Computed properties of Cu2InBO4 (I-4)

Cu2InBO4 was modelled from Cu2InBS4 (I-4; itself a constructed crystal) by replacing S by O.

Structure relaxed by r2SCAN in the program VASP. Relaxed separately: the machine-learned potential SevenNet-0.

Computing times, on virtual CPUs of a shared Intel Xeon server
Method | k-points | One run
r2SCAN (VASP) | 12×12×12 | 4.1 min on 16 CPUs
SevenNet-0 | n/a | under 1 s on 1 CPU
One run is the wall time to compute the 8-atom cell from scratch, at fixed geometry with those k-points, plus any analysis of its bands, orbitals and charges, which differs between methods.

A machine-learned potential finds that this structure, once disturbed, distorts and gains at least 16 meV per atom. The density of states is a broadened average over interpolated bands, and can be 20% or more from the value at the Fermi level itself.

{"space_group": "I-4 (No. 82)", "abc_angstrom": [4.47, 4.47, 8.578], "angles": [90, 90, 90], "sites": [["B", "2c", 0, 0.5, 0.25], ["O", "8g", 0.1921, 0.3054, 0.1516], ["Cu", "2a", 0, 0, 0], ["Cu", "2d", 0.5, 0, 0.25], ["In", "2b", 0, 0, 0.5]]}

At 0 K, SevenNet-0 finds it unstable, with imaginary vibration at the zone centre (down to 67i cm⁻¹).

Property | Method and value
Formation energy (eV/atom) | r2SCAN gives −1.383, SevenNet-0 gives −1.242
Volume per atom (Å³) | r2SCAN gives 10.71, SevenNet-0 gives 11.13
Density of states at E_F (states/eV per atom) | r2SCAN gives 0.46

It has no band gap in r2SCAN, and the states at the Fermi level are mainly Cu d.